Relaxed surfaces of GeSe (R3m)

Miller indices refer to the conventional cell with roughly a = 3.9 Å, c = 10.1 Å. A slab's termination, or an adsorbate's site, needn't be the most stable one. Unless it was free, the lattice is the bulk crystal's, which may come from another functional.

A (01-12) slab (6 Ge and 6 Se atoms), relaxed in r2SCAN+rVV10 with the first 4 atoms held:
12
Lattice="3.9128 0 0 0 4.1333 0 0 0 28.2991" pbc="T T F"
Ge 0 0.429 12.625
Se 1.956 2.818 12.836
Ge 1.956 2.71 15.463
Se 0 0.966 15.674
Se 1.956 2.766 7.148
Ge 0 0.31 7.165
Se 0 0.682 9.741
Ge 1.956 2.452 9.733
Se 1.956 3.112 18.54
Ge 0 0.74 18.607
Ge 1.956 2.763 21.105
Se 0 1.077 21.197
